Relaxed structures from a DFT study of C on O's site next to interstitial Li in SiO2 (P3221)

They can include metastable forms, forms that only their symmetry keeps from distorting, and reference structures, such as a clean host or a free molecule. Many lattices were held, and may come from another functional. Learned potentials proposed many of the starting structures, and made any amorphous part.

A supercell with the defect (1 C, 1 Li, 47 O and 24 Si atoms, charge -1), relaxed in r2SCAN:
73
Lattice="0 -8.5203 -5.416 0 8.5203 -5.416 9.8384 0 -5.416" pbc="T T T"
O 8.13 0.661 -13.86
O 6.361 -1.192 -13.283
O 8.711 3.142 -13.285
Si 9.601 -4.235 -12.675
Si 7.271 -0.014 -12.669
Si 9.728 4.235 -12.642
O 8.686 -3.067 -12.043
O 8.681 5.287 -11.973
O 6.266 1.011 -11.936
O 8.338 -0.537 -11.583
O 3.157 -0.674 -11.518
O 5.604 3.432 -11.366
Si 8.737 -1.935 -10.884
Si 3.755 -2.012 -10.842
Si 8.651 6.475 -10.845
Si 6.229 2.073 -10.714
C 3.046 2.678 -10.47
O 7.756 2.403 -10.293
O 7.727 -5.999 -10.221
O 5.217 -1.727 -10.245
O 2.747 -2.502 -9.672
O 7.742 -2.247 -9.685
O 7.672 5.941 -9.678
O 0.389 1.839 -9.614
O 5.408 1.61 -9.415
Si 8.731 -6.499 -9.069
Si 1.288 -2.27 -9.05
Si 6.219 -2.278 -9.06
Si 3.83 1.994 -9.056
Si 8.692 1.997 -9.029
Si 6.217 6.215 -9.025
O 5.904 -3.686 -8.493
O 0.743 -3.642 -8.406
O 3.17 0.627 -8.445
O 5.653 4.85 -8.389
O 8.156 0.656 -8.329
O 8.637 3.2 -7.96
O 1.318 -1.135 -7.902
O 6.22 -1.087 -7.918
O 3.674 -5.404 -7.796
O 3.892 2.992 -7.744
Si 2.312 -0.03 -7.261
Li 6.902 -4.342 -7.209
Si 7.163 -0.002 -7.224
Si 4.763 4.212 -7.185
O 1.225 -7.397 -6.577
O 3.808 5.353 -6.563
O 1.389 1.071 -6.514
O 6.272 1.115 -6.472
O 3.725 -3.302 -6.352
Si 3.954 -4.92 -6.266
O 3.277 -0.716 -6.157
O 0.625 -4.898 -6.092
O 8.112 -0.695 -6.095
O 0.811 3.59 -6.083
O 5.755 3.663 -6.036
Si 1.374 -6.203 -5.445
Si 3.762 -2.037 -5.372
Si 1.345 2.224 -5.39
Si 6.222 2.284 -5.352
O 0.399 -1.813 -4.877
O 5.249 -1.769 -4.785
O 2.801 2.501 -4.775
O 0.284 6.709 -4.828
O 0.344 1.78 -4.195
O 2.822 -2.348 -4.088
O 5.235 1.82 -4.15
Si 1.301 -2.213 -3.6
Si 3.744 2.026 -3.54
O 0.78 -3.605 -2.955
O 3.179 0.615 -2.966
O 1.225 -1.086 -2.453
Si 2.213 0.024 -1.797

A supercell with the defect (1 C, 1 Li, 47 O and 24 Si atoms, charge -1), relaxed in HSE06:
73
Lattice="0 -8.5203 -5.416 0 8.5203 -5.416 9.8384 0 -5.416" pbc="T T T"
O 8.141 0.674 -13.851
O 6.37 -1.179 -13.294
O 8.712 3.153 -13.294
Si 9.608 -4.236 -12.676
Si 7.282 -0.013 -12.671
Si 9.728 4.235 -12.641
O 8.692 -3.082 -12.029
O 8.687 5.28 -11.963
O 6.282 1.002 -11.928
O 8.349 -0.551 -11.598
O 3.162 -0.685 -11.528
O 5.603 3.416 -11.374
Si 8.731 -1.942 -10.885
Si 3.749 -2.018 -10.841
Si 8.644 6.471 -10.847
Si 6.226 2.066 -10.714
C 3.046 2.67 -10.476
O 7.745 2.404 -10.284
O 7.714 -5.999 -10.21
O 5.199 -1.73 -10.23
O 2.729 -2.502 -9.685
O 7.723 -2.242 -9.7
O 7.655 5.945 -9.691
O 0.381 1.85 -9.622
O 5.402 1.607 -9.421
Si 8.729 -6.491 -9.07
Si 1.281 -2.262 -9.052
Si 6.213 -2.269 -9.057
Si 3.831 1.998 -9.059
Si 8.688 2.003 -9.03
Si 6.212 6.225 -9.026
O 5.909 -3.67 -8.477
O 0.743 -3.626 -8.396
O 3.174 0.64 -8.434
O 5.658 4.866 -8.375
O 8.159 0.67 -8.318
O 8.648 3.209 -7.971
O 1.325 -1.123 -7.914
O 6.228 -1.074 -7.925
O 3.679 -5.401 -7.799
O 3.9 3.005 -7.761
Si 2.319 -0.029 -7.261
Li 6.893 -4.351 -7.217
Si 7.169 0.001 -7.223
Si 4.769 4.214 -7.185
O 1.228 -7.411 -6.567
O 3.814 5.345 -6.553
O 1.4 1.062 -6.504
O 6.28 1.107 -6.461
Si 3.956 -4.928 -6.268
O 3.735 -3.312 -6.343
O 3.276 -0.732 -6.167
O 0.636 -4.911 -6.109
O 8.116 -0.704 -6.106
O 0.81 3.575 -6.093
O 5.755 3.651 -6.043
Si 1.375 -6.21 -5.45
Si 3.756 -2.045 -5.372
Si 1.34 2.218 -5.39
Si 6.217 2.279 -5.351
O 0.383 -1.816 -4.863
O 5.231 -1.765 -4.772
O 2.786 2.502 -4.763
O 0.267 6.712 -4.817
O 0.332 1.779 -4.206
O 5.22 1.822 -4.159
O 2.806 -2.353 -4.101
Si 1.295 -2.212 -3.598
Si 3.738 2.03 -3.539
O 3.179 0.623 -2.958
O 0.778 -3.597 -2.944
O 1.233 -1.082 -2.459
Si 2.218 0.021 -1.796

A supercell with the defect (1 C, 1 Li, 47 O and 24 Si atoms, charge -1), relaxed in PBEsol:
73
Lattice="0 -8.5203 -5.416 0 8.5203 -5.416 9.8384 0 -5.416" pbc="T T T"
O 8.121 0.641 -13.876
O 6.348 -1.211 -13.255
O 8.697 3.13 -13.272
Si 9.595 -4.234 -12.673
Si 7.262 -0.015 -12.662
Si 9.723 4.236 -12.643
O 8.675 -3.049 -12.059
O 8.663 5.298 -11.99
O 6.244 1.021 -11.947
O 8.339 -0.511 -11.561
O 3.159 -0.649 -11.495
O 5.615 3.456 -11.365
Si 8.745 -1.926 -10.881
Si 3.764 -2.004 -10.84
Si 8.654 6.48 -10.845
Si 6.228 2.082 -10.713
C 3.055 2.681 -10.473
O 5.241 -1.719 -10.26
O 7.77 2.41 -10.308
O 7.743 -5.99 -10.238
O 2.771 -2.512 -9.654
O 7.767 -2.256 -9.661
O 7.691 5.93 -9.66
O 0.404 1.825 -9.598
O 5.422 1.609 -9.397
Si 8.733 -6.509 -9.07
Si 1.295 -2.28 -9.051
Si 6.226 -2.295 -9.06
Si 3.832 1.991 -9.053
Si 8.693 1.991 -9.029
Si 6.221 6.209 -9.023
O 5.899 -3.718 -8.512
O 3.168 0.608 -8.462
O 0.744 -3.666 -8.421
O 5.646 4.828 -8.41
O 8.156 0.633 -8.344
O 1.302 -1.149 -7.886
O 6.207 -1.111 -7.898
O 8.619 3.189 -7.942
O 3.663 -5.39 -7.807
O 3.872 2.978 -7.723
Si 2.303 -0.029 -7.261
Li 6.907 -4.355 -7.228
Si 7.155 -0.005 -7.224
Si 4.754 4.213 -7.186
O 1.205 -7.384 -6.592
O 3.793 5.369 -6.58
O 1.364 1.083 -6.536
O 6.255 1.126 -6.489
O 3.724 -3.282 -6.373
Si 3.958 -4.908 -6.271
O 0.619 -4.877 -6.067
O 3.273 -0.69 -6.135
O 8.112 -0.673 -6.075
O 0.81 3.613 -6.065
O 5.754 3.686 -6.023
Si 1.375 -6.198 -5.443
Si 3.769 -2.027 -5.369
Si 1.346 2.229 -5.392
Si 6.225 2.291 -5.354
O 0.424 -1.801 -4.892
O 5.269 -1.75 -4.795
O 2.82 2.503 -4.797
O 0.304 6.712 -4.845
O 0.36 1.773 -4.18
O 2.846 -2.358 -4.068
O 5.252 1.807 -4.137
Si 1.31 -2.218 -3.598
Si 3.749 2.023 -3.544
O 0.781 -3.626 -2.974
O 3.182 0.602 -2.975
O 1.217 -1.098 -2.435
Si 2.21 0.028 -1.792

A supercell with the defect (1 C, 1 Li, 47 O and 24 Si atoms, charge -1), relaxed in RPBE:
73
Lattice="0 -8.5203 -5.416 0 8.5203 -5.416 9.8384 0 -5.416" pbc="T T T"
O 8.125 0.615 -13.881
O 8.699 3.117 -13.26
O 6.324 -1.215 -13.247
Si 9.584 -4.237 -12.666
Si 7.247 -0.016 -12.66
Si 9.73 4.237 -12.646
O 8.66 -3.038 -12.069
O 6.224 1.041 -11.967
O 8.665 5.311 -12.003
O 3.152 -0.638 -11.469
O 8.316 -0.498 -11.536
O 5.613 3.485 -11.362
Si 8.746 -1.923 -10.875
Si 3.774 -2 -10.83
Si 8.671 6.486 -10.84
Si 6.224 2.098 -10.72
C 3.049 2.697 -10.474
O 5.262 -1.7 -10.268
O 7.773 2.423 -10.317
O 7.759 -5.99 -10.242
O 2.8 -2.531 -9.628
O 7.79 -2.277 -9.638
O 0.418 1.797 -9.585
O 7.709 5.928 -9.65
O 5.423 1.609 -9.401
Si 8.74 -6.525 -9.066
Si 6.231 -2.304 -9.059
Si 3.826 1.994 -9.058
Si 1.312 -2.297 -9.04
Si 8.69 1.986 -9.031
Si 6.226 6.205 -9.026
O 5.887 -3.735 -8.536
O 3.164 0.597 -8.481
O 0.752 -3.69 -8.418
O 8.155 0.614 -8.359
O 5.65 4.814 -8.423
O 1.301 -1.166 -7.869
O 6.205 -1.134 -7.871
O 8.602 3.179 -7.93
O 3.644 -5.387 -7.813
O 3.854 2.979 -7.718
Si 2.299 -0.023 -7.264
Li 6.915 -4.345 -7.235
Si 7.159 -0.012 -7.218
Si 4.752 4.213 -7.187
O 1.194 -7.376 -6.602
O 1.342 1.096 -6.556
O 3.789 5.378 -6.585
O 6.246 1.124 -6.494
O 3.7 -3.26 -6.395
Si 3.947 -4.891 -6.277
O 3.283 -0.652 -6.123
O 8.133 -0.653 -6.058
O 0.823 3.636 -6.052
O 0.599 -4.865 -6.039
O 5.76 3.691 -6.02
Si 1.372 -6.196 -5.44
Si 3.774 -2.009 -5.375
Si 1.348 2.234 -5.396
Si 6.231 2.291 -5.351
O 0.437 -1.79 -4.904
O 5.288 -1.747 -4.816
O 2.835 2.492 -4.812
O 0.332 6.709 -4.847
O 0.367 1.77 -4.176
O 2.863 -2.352 -4.061
O 5.269 1.797 -4.123
Si 1.317 -2.221 -3.602
Si 3.754 2.014 -3.544
O 0.792 -3.644 -2.993
O 3.193 0.584 -2.973
O 1.206 -1.108 -2.425
Si 2.206 0.025 -1.787
